Relaxed structures: Pm-3m PbTiO3(100) on I41/amd TiO2(112)

2 cells of PbTiO3(100) on 1 of TiO2(112), with [01-1] along [1-10]; the film is strained by −1.8% and −3.7% in the plane and +2.5% along its normal. The learned potential PET-MAD placed the film on the substrate, for up to three pairs of terminations. DFT then relaxed up to 6 Å on each side of the interface, with the rest of the substrate held and the rest of the film rigid, and the same atoms of each slab alone.

The strained slab of Pm-3m PbTiO3(100) alone (30 O, 10 Pb and 10 Ti atoms), relaxed in r2SCAN+rVV10:
50
Lattice="5.3533 0 0 0 5.4594 0 0 0 32" pbc="T T F"
O 1.976 0.322 6.969
O 4.636 0.263 6.968
O 4.71 2.993 6.967
O 2.017 3.051 6.972
Ti 3.333 1.717 7.126
Ti 0.655 4.447 7.126
Pb 0.654 1.72 8.84
Pb 3.333 4.451 8.841
O 3.336 1.673 8.985
O 0.656 4.404 8.985
O 2.164 0.145 11.017
O 4.829 0.47 11.018
O 1.827 2.875 11.018
O 4.514 3.2 11.017
Ti 3.332 1.718 11.051
Ti 0.662 4.447 11.051
Pb 0.657 1.691 13.01
O 3.334 1.691 13.01
O 0.657 4.421 13.01
Pb 3.334 4.421 13.01
O 1.996 0.326 15.024
O 4.672 0.326 15.024
Ti 3.334 1.691 15.024
O 1.996 3.056 15.024
O 4.672 3.056 15.024
Ti 0.657 4.421 15.024
Pb 0.657 1.691 17.038
O 3.334 1.691 17.038
O 0.657 4.421 17.038
Pb 3.334 4.421 17.038
O 1.996 0.326 19.051
O 4.672 0.326 19.051
Ti 3.334 1.691 19.051
O 1.996 3.056 19.051
O 4.672 3.056 19.051
Ti 0.657 4.421 19.051
Pb 0.697 1.869 21.034
Pb 3.373 4.599 21.034
O 3.314 1.623 21.055
O 0.637 4.353 21.055
O 4.594 0.229 23.121
O 2.021 0.263 23.079
Ti 3.368 1.777 23.124
O 1.917 2.959 23.121
O 4.697 2.993 23.079
Ti 0.691 4.506 23.124
O 3.276 1.608 25.034
Pb 0.818 2.034 25.042
O 0.599 4.337 25.034
Pb 3.495 4.764 25.042

The interface (62 O, 10 Pb and 26 Ti atoms), relaxed in r2SCAN+rVV10:
98
Lattice="5.3533 0 0 0 5.4594 0 0 0 53.76" pbc="T T F"
O 5.276 2.22 7.421
O 4.09 4.95 7.423
Ti 4.228 1.005 8.408
Ti 5.136 3.733 8.408
O 0.067 0.151 9.402
O 3.947 2.88 9.403
O 2.679 0.786 9.663
O 1.334 3.515 9.665
Ti 2.595 2.453 10.691
Ti 1.419 5.182 10.687
O 1.326 1.464 11.656
O 2.688 4.193 11.658
O 3.99 2.121 12.041
O 0.023 4.851 12.04
Ti 0 1.102 13.002
Ti 4.015 3.832 13.002
O 4.015 0.102 13.975
O 0 2.831 13.975
O 1.338 0.79 14.362
O 2.677 3.52 14.362
Ti 1.338 2.519 15.335
Ti 2.677 5.249 15.335
O 2.677 1.519 16.308
O 1.338 4.249 16.308
O 0 2.208 16.695
O 4.015 4.937 16.695
Ti 4.015 1.207 17.668
Ti 0 3.937 17.668
O 0 0.207 18.641
O 4.015 2.937 18.641
O 2.677 0.895 19.028
O 1.338 3.625 19.028
Ti 2.677 2.625 20.001
Ti 1.338 5.354 20.001
O 1.309 1.613 20.974
O 2.706 4.342 20.974
O 4.004 2.26 21.366
O 0.012 4.989 21.366
Ti 5.297 1.281 22.318
Ti 4.072 4.01 22.317
O 4.053 0.191 23.394
O 5.317 2.92 23.393
O 1.326 0.853 23.582
O 2.691 3.583 23.582
Ti 2.503 0.021 24.601
Ti 1.514 2.75 24.601
O 2.579 1.544 25.595
O 1.439 4.274 25.595
Pb 3.275 2.298 28.189
Pb 0.752 5.028 28.189
O 0.919 2.669 28.279
O 3.109 5.399 28.278
O 4.955 0.97 30.116
O 4.426 3.699 30.116
Ti 0.687 2.494 30.166
Ti 3.34 5.224 30.165
O 2.327 1.546 30.261
O 1.701 4.275 30.262
O 0.662 2.611 32.229
O 3.366 5.341 32.229
Pb 3.355 2.513 32.255
Pb 0.672 5.243 32.255
O 2.014 1.218 34.251
O 4.69 1.218 34.251
Ti 0.675 2.583 34.251
O 2.014 3.948 34.251
O 4.69 3.948 34.251
Ti 3.352 5.313 34.251
O 0.675 2.583 36.264
Pb 3.352 2.583 36.264
Pb 0.675 5.313 36.264
O 3.352 5.313 36.264
O 2.014 1.218 38.278
O 4.69 1.218 38.278
Ti 0.675 2.583 38.278
O 2.014 3.948 38.278
O 4.69 3.948 38.278
Ti 3.352 5.313 38.278
O 0.675 2.583 40.292
Pb 3.352 2.583 40.292
Pb 0.675 5.313 40.292
O 3.352 5.313 40.292
Ti 0.666 2.623 42.249
Ti 3.343 5.353 42.249
O 2.004 1.179 42.276
O 4.712 1.174 42.279
O 2.036 3.904 42.279
O 4.681 3.909 42.276
O 0.681 2.538 44.31
O 3.358 5.268 44.31
Pb 3.342 2.689 44.426
Pb 0.665 5.419 44.426
Ti 0.67 2.642 46.168
Ti 3.347 5.372 46.168
O 2.004 1.163 46.336
O 4.714 1.16 46.328
O 2.037 3.889 46.328
O 4.68 3.892 46.336

The strained slab of Pm-3m PbTiO3(100) alone (30 O, 10 Pb and 10 Ti atoms), relaxed in r2SCAN+rVV10:
50
Lattice="5.3533 0 0 0 5.4594 0 0 0 32" pbc="T T F"
Pb 3.288 2.311 6.942
Pb 0.738 5.041 6.941
O 0.937 2.675 7.018
O 3.09 5.404 7.018
O 4.982 0.94 8.798
O 4.398 3.669 8.798
Ti 0.696 2.496 8.892
Ti 3.331 5.226 8.892
O 2.347 1.56 8.985
O 1.679 4.29 8.985
O 0.644 2.605 10.942
O 3.382 5.334 10.942
Pb 3.362 2.545 11.002
Pb 0.663 5.273 11.002
O 2.013 1.226 12.976
O 4.69 1.226 12.976
Ti 0.675 2.591 12.976
O 2.013 3.956 12.976
O 4.69 3.956 12.976
Ti 3.352 5.321 12.976
O 0.675 2.591 14.989
Pb 3.352 2.591 14.989
Pb 0.675 5.321 14.989
O 3.352 5.321 14.989
O 2.013 1.226 17.003
O 4.69 1.226 17.003
Ti 0.675 2.591 17.003
O 2.013 3.956 17.003
O 4.69 3.956 17.003
Ti 3.352 5.321 17.003
O 0.675 2.591 19.017
Pb 3.352 2.591 19.017
Pb 0.675 5.321 19.017
O 3.352 5.321 19.017
O 2.004 1.187 21.001
O 4.712 1.182 21.004
Ti 0.666 2.631 20.974
O 2.035 3.911 21.004
O 4.681 3.917 21.001
Ti 3.342 5.361 20.974
O 0.681 2.546 23.035
O 3.357 5.275 23.035
Pb 3.342 2.696 23.151
Pb 0.665 5.426 23.151
Ti 0.67 2.65 24.893
Ti 3.346 5.38 24.893
O 2.003 1.17 25.061
O 4.713 1.167 25.053
O 2.037 3.897 25.053
O 4.68 3.9 25.061
